Mn2RuGaN (P4/mmm)

This crystal was modelled from Mn2FeGaN (P4/mmm; itself a constructed crystal) by replacing Fe by Ru.

VASP relaxed the cell in r2SCAN, with PBE PAW potentials (N, Mn_pv, Ga_d, Ru_pv), a 520 eV cutoff, Gaussian smearing of 0.1 eV. That geometry also served for the hybrid HSE06 (VASP). A copy was also relaxed with PBEsol (VASP).

Computing times, on virtual CPUs of a shared Intel Xeon server
Method | k-points | One run
r2SCAN (VASP) | 11×11×11 | not given
PBEsol (VASP) | 11×11×11 | not given
rMS-RPBEl (VASP) | 11×11×11 | not given
TPSS (VASP) | 11×11×11 | not given
HSE06 (VASP) | 6×6×6 | not given
PBEsol+DMFT (w2dynamics) | 14×14×14 | 13 min on 8 CPUs
One run is the wall time to compute the 5-atom cell from scratch, at fixed geometry with those k-points, plus any analysis of its bands, orbitals and charges, which differs between methods. DMFT's k-points and times are for primitive cells, which can have fewer atoms, and one run covers its bands and all the iterations of its loop.

r2SCAN tends to overstate a metal's moments. The formation energy's elemental references include antiferromagnetic fcc Mn. Optical values are for the mean permittivity over polarisations, from direct transitions, broadened by 0.1 eV or more, and lack excitons, local fields and phonons. They have a k-mesh of their own (22×22×22), which can leave them a few per cent off. Free electrons have Gaussian fillings of 0.2 eV here, and an assumed damping of 0.1 eV. In tests on known metals, the reflectance of orange or red light was typically 5 points off, but up to 30 in coloured ones such as copper and gold. Where d or f shells are partly filled, semilocal DFT can put their empty levels several eV too low, or make an insulator a metal, and the spectrum is then far off. Bulk Mn2RuGaN was computed with parallel spins. At its relaxed geometry under PBEsol, the lower of two antiparallel starts ends within 15 meV per magnetic atom, so the true order is left open. That test may not hold for r2SCAN, which finds much larger moments.

The crystal is tetragonal (P4/mmm). Its primitive cell in POSCAR format:
Mn2RuGaN
1.0
3.9178 0 0
0 3.9178 0
0 0 4.0527
N Mn Ru Ga
1 2 1 1
Direct
0 0 0.5
0 0.5 0.5
0.5 0 0.5
0 0 0
0.5 0.5 0

Formation energy (eV/atom): r2SCAN gives −0.267, PBEsol gives −0.305
Spin moment per atom (μB): r2SCAN gives 1.23, HSE06 gives 1.39, PBEsol gives 0.50
Volume per atom (Å³): r2SCAN gives 12.44, PBEsol gives 11.16
Reflectance at 589 nm (%): r2SCAN gives 45.4, PBEsol gives 63.9

It has no band gap in r2SCAN, and the states at the Fermi level are mainly Mn d and Ru d. rMS-RPBEl in the program VASP disagrees on the formation energy, giving −0.130 eV/atom. Dynamical mean-field theory (PBEsol+DMFT in w2dynamics; U = 6.8 eV and J = 0.76 eV on Mn d; U = 4.8 eV and J = 0.62 eV on Ru d; a static U of 6 eV on N p) describes the paramagnet at 600 K. Such results depend on U and J, and some true Mott insulators stay metals. The paramagnet is a bad metal, in which d electrons of Mn scatter too strongly to form quasiparticles, so it has no mass enhancement. It has unscreened d moments of up to 2.8 μB.

At 0 K, the machine-learned potential PET-OMat-S finds it unstable, with imaginary vibration in a supercell of 40 atoms (down to 42i cm⁻¹).